Relaxed surfaces of SrSbCuS2Se (Pmn21)

Miller indices refer to the conventional cell with roughly a = 8.2 Å, b = 8.2 Å, c = 8.7 Å. A slab's termination, or an adsorbate's site, needn't be the most stable one. Unless it was free, the lattice is the bulk crystal's, which may come from another functional.

A (110) slab with CO added as an adsorbate (1 C, 8 Cu, 1 O, 16 S, 8 Sb, 8 Se and 8 Sr atoms), relaxed in r2SCAN+rVV10 with the first 24 atoms held:
50
Lattice="8.7507 0 0 0 11.4245 0 0 0 26.5655" pbc="T T F"
S 5.975 1.555 6.321
Se 0.49 10.614 7.061
Sb 8.022 2.455 7.249
S 7.282 4.811 7.197
Sb 7.666 8.661 7.364
Cu 5.413 0.195 7.977
Sr 4.66 3.368 8.186
Cu 0.411 5.46 8.192
Sr 2.999 9.254 8.237
S 3.326 0.746 8.753
Se 4.449 6.563 8.772
S 1.836 4.012 9.045
S 6.113 9.789 8.956
Se 0.365 7.626 9.269
S 7.354 2.241 9.679
Sr 8.623 11.008 10.131
Sr 7.015 5.363 10.25
Cu 5.072 8.386 10.47
Sb 2.803 5.674 10.556
Cu 0.599 2.922 10.661
Sb 3.876 0.414 11.095
S 3.122 9.477 11.185
Se 4.536 3.942 11.509
S 1.651 1.232 11.848
S 6.02 7.294 12.214
Se 0.145 4.575 12.578
S 7.474 10.477 12.884
Sb 8.236 8.122 12.979
Cu 4.966 5.609 13.399
Sb 7.175 2.813 13.475
Cu 0.677 0.139 13.58
Sr 2.733 3.174 13.875
Sr 4.264 8.967 13.919
S 2.96 6.315 14.353
Se 4.686 0.873 14.721
S 6.115 4.42 15.003
S 1.702 10.135 15.081
Se 0.081 1.964 15.266
S 7.647 7.782 15.314
Sr 0.223 5.144 15.827
Sr 7.353 10.716 15.869
Cu 0.992 8.316 16.077
Cu 5.017 2.893 16.353
Sb 3.242 11.276 16.656
S 2.911 3.726 16.818
Sb 3.626 6.093 16.769
Se 4.817 9.335 16.995
C 6.017 1.964 17.541
S 1.565 6.933 17.71
O 6.647 1.156 18.062

A (110) slab with CO added as an adsorbate (1 C, 8 Cu, 1 O, 16 S, 8 Sb, 8 Se and 8 Sr atoms), relaxed in r2SCAN+rVV10 with the first 24 atoms held:
50
Lattice="8.7507 0 0 0 11.4245 0 0 0 26.5655" pbc="T T F"
S 5.975 1.555 6.321
Se 0.49 10.614 7.061
Sb 8.022 2.455 7.249
S 7.282 4.811 7.197
Sb 7.666 8.661 7.364
Cu 5.413 0.195 7.977
Sr 4.66 3.368 8.186
Cu 0.411 5.46 8.192
Sr 2.999 9.254 8.237
S 3.326 0.746 8.753
Se 4.449 6.563 8.772
S 1.836 4.012 9.045
S 6.113 9.789 8.956
Se 0.365 7.626 9.269
S 7.354 2.241 9.679
Sr 8.623 11.008 10.131
Sr 7.015 5.363 10.25
Cu 5.072 8.386 10.47
Sb 2.803 5.674 10.556
Cu 0.599 2.922 10.661
Sb 3.876 0.414 11.095
S 3.122 9.477 11.185
Se 4.536 3.942 11.509
S 1.651 1.232 11.848
S 6.03 7.304 12.214
Se 0.159 4.6 12.554
S 7.478 10.495 12.87
Sb 8.244 8.141 12.978
Cu 4.974 5.616 13.403
Sb 7.181 2.866 13.509
Cu 0.676 0.157 13.593
Sr 2.637 3.181 13.812
Sr 4.272 8.961 13.933
S 2.98 6.307 14.382
Se 4.719 0.926 14.799
S 6.21 4.527 15.02
S 1.738 10.157 15.068
Se 0.08 1.985 15.294
S 7.67 7.812 15.317
Sr 7.352 10.74 15.842
Cu 4.778 3.087 15.878
Sr 0.282 5.192 15.857
Cu 0.986 8.392 16.147
Sb 3.247 11.301 16.68
Sb 3.643 6.092 16.808
S 2.899 3.742 16.87
Se 4.837 9.366 17.02
S 1.591 6.986 17.746
C 8.504 9.948 18.352
O 0.056 9.655 19.395

A (110) slab (8 Cu, 16 S, 8 Sb, 8 Se and 8 Sr atoms), relaxed in r2SCAN+rVV10 with the first 24 atoms held:
48
Lattice="8.7507 0 0 0 11.4245 0 0 0 26.5655" pbc="T T F"
S 5.975 1.555 6.321
Se 0.49 10.614 7.061
Sb 8.022 2.455 7.249
S 7.282 4.811 7.197
Sb 7.666 8.661 7.364
Cu 5.413 0.195 7.977
Sr 4.66 3.368 8.186
Cu 0.411 5.46 8.192
Sr 2.999 9.254 8.237
S 3.326 0.746 8.753
Se 4.449 6.563 8.772
S 1.836 4.012 9.045
S 6.113 9.789 8.956
Se 0.365 7.626 9.269
S 7.354 2.241 9.679
Sr 8.623 11.008 10.131
Sr 7.015 5.363 10.25
Cu 5.072 8.386 10.47
Sb 2.803 5.674 10.556
Cu 0.599 2.922 10.661
Sb 3.876 0.414 11.095
S 3.122 9.477 11.185
Se 4.536 3.942 11.509
S 1.651 1.232 11.848
S 6.026 7.305 12.215
Se 0.164 4.597 12.559
S 7.495 10.485 12.878
Sb 8.253 8.125 12.964
Cu 4.973 5.619 13.402
Sb 7.182 2.865 13.503
Cu 0.69 0.153 13.594
Sr 2.643 3.169 13.822
Sr 4.251 8.955 13.935
S 2.977 6.297 14.392
Se 4.745 0.911 14.8
S 6.21 4.523 15.017
S 1.738 10.172 15.103
Se 0.07 1.975 15.293
S 7.704 7.792 15.305
Sr 7.377 10.706 15.829
Cu 4.785 3.08 15.878
Sr 0.282 5.17 15.879
Cu 1.042 8.34 16.082
Sb 3.292 11.296 16.698
Sb 3.646 6.083 16.821
S 2.907 3.728 16.875
Se 4.868 9.345 17.005
S 1.596 6.985 17.743

A (110) slab (8 Cu, 16 S, 8 Sb, 8 Se and 8 Sr atoms), relaxed in HSE06+D4 with the first 24 atoms held:
48
Lattice="8.7507 0 0 0 11.4245 0 0 0 26.5655" pbc="T T F"
S 5.975 1.555 6.321
Se 0.49 10.614 7.061
Sb 8.022 2.455 7.249
S 7.282 4.811 7.197
Sb 7.666 8.661 7.364
Cu 5.413 0.195 7.977
Sr 4.66 3.368 8.186
Cu 0.411 5.46 8.192
Sr 2.999 9.254 8.237
S 3.326 0.746 8.753
Se 4.449 6.563 8.772
S 1.836 4.012 9.045
S 6.113 9.789 8.956
Se 0.365 7.626 9.269
S 7.354 2.241 9.679
Sr 8.623 11.008 10.131
Sr 7.015 5.363 10.25
Cu 5.072 8.386 10.47
Sb 2.803 5.674 10.556
Cu 0.599 2.922 10.661
Sb 3.876 0.414 11.095
S 3.122 9.477 11.185
Se 4.536 3.942 11.509
S 1.651 1.232 11.848
S 6.044 7.288 12.215
Se 0.141 4.61 12.567
S 7.488 10.437 12.834
Sb 8.249 8.097 12.94
Cu 4.988 5.588 13.413
Sb 7.17 2.869 13.478
Cu 0.695 0.12 13.572
Sr 2.616 3.177 13.79
Sr 4.221 8.912 13.895
S 2.952 6.276 14.363
Se 4.718 0.86 14.67
S 6.226 4.483 15.027
S 1.745 10.14 15.076
Se 0.043 1.956 15.252
S 7.708 7.772 15.268
Sr 7.355 10.677 15.749
Cu 4.793 2.987 15.846
Sr 0.271 5.148 15.865
Cu 1.065 8.297 16.086
Sb 3.297 11.292 16.603
S 2.881 3.689 16.795
Sb 3.643 6.023 16.753
Se 4.864 9.341 16.92
S 1.629 6.908 17.731

A (110) slab with CO added as an adsorbate (1 C, 8 Cu, 1 O, 16 S, 8 Sb, 8 Se and 8 Sr atoms), relaxed in HSE06+D4 with the first 24 atoms held:
50
Lattice="8.7507 0 0 0 11.4245 0 0 0 26.5655" pbc="T T F"
S 5.975 1.555 6.321
Se 0.49 10.614 7.061
Sb 8.022 2.455 7.249
S 7.282 4.811 7.197
Sb 7.666 8.661 7.364
Cu 5.413 0.195 7.977
Sr 4.66 3.368 8.186
Cu 0.411 5.46 8.192
Sr 2.999 9.254 8.237
S 3.326 0.746 8.753
Se 4.449 6.563 8.772
S 1.836 4.012 9.045
S 6.113 9.789 8.956
Se 0.365 7.626 9.269
S 7.354 2.241 9.679
Sr 8.623 11.008 10.131
Sr 7.015 5.363 10.25
Cu 5.072 8.386 10.47
Sb 2.803 5.674 10.556
Cu 0.599 2.922 10.661
Sb 3.876 0.414 11.095
S 3.122 9.477 11.185
Se 4.536 3.942 11.509
S 1.651 1.232 11.848
S 6.038 7.279 12.211
Se 0.123 4.579 12.591
S 7.472 10.428 12.827
Sb 8.237 8.09 12.942
Cu 4.973 5.589 13.408
Sb 7.151 2.824 13.467
Cu 0.683 0.106 13.556
Sr 2.704 3.163 13.843
Sr 4.228 8.923 13.886
S 2.928 6.293 14.33
Se 4.683 0.85 14.633
S 6.134 4.404 15.013
S 1.719 10.114 15.06
Se 0.033 1.942 15.245
S 7.667 7.761 15.264
Sr 7.341 10.668 15.749
Sr 0.215 5.126 15.815
Cu 1.027 8.28 16.079
Cu 4.992 2.847 16.306
Sb 3.264 11.282 16.572
Sb 3.613 6.036 16.712
S 2.87 3.696 16.752
Se 4.834 9.344 16.925
C 5.961 2.04 17.654
S 1.588 6.867 17.705
O 6.58 1.426 18.376
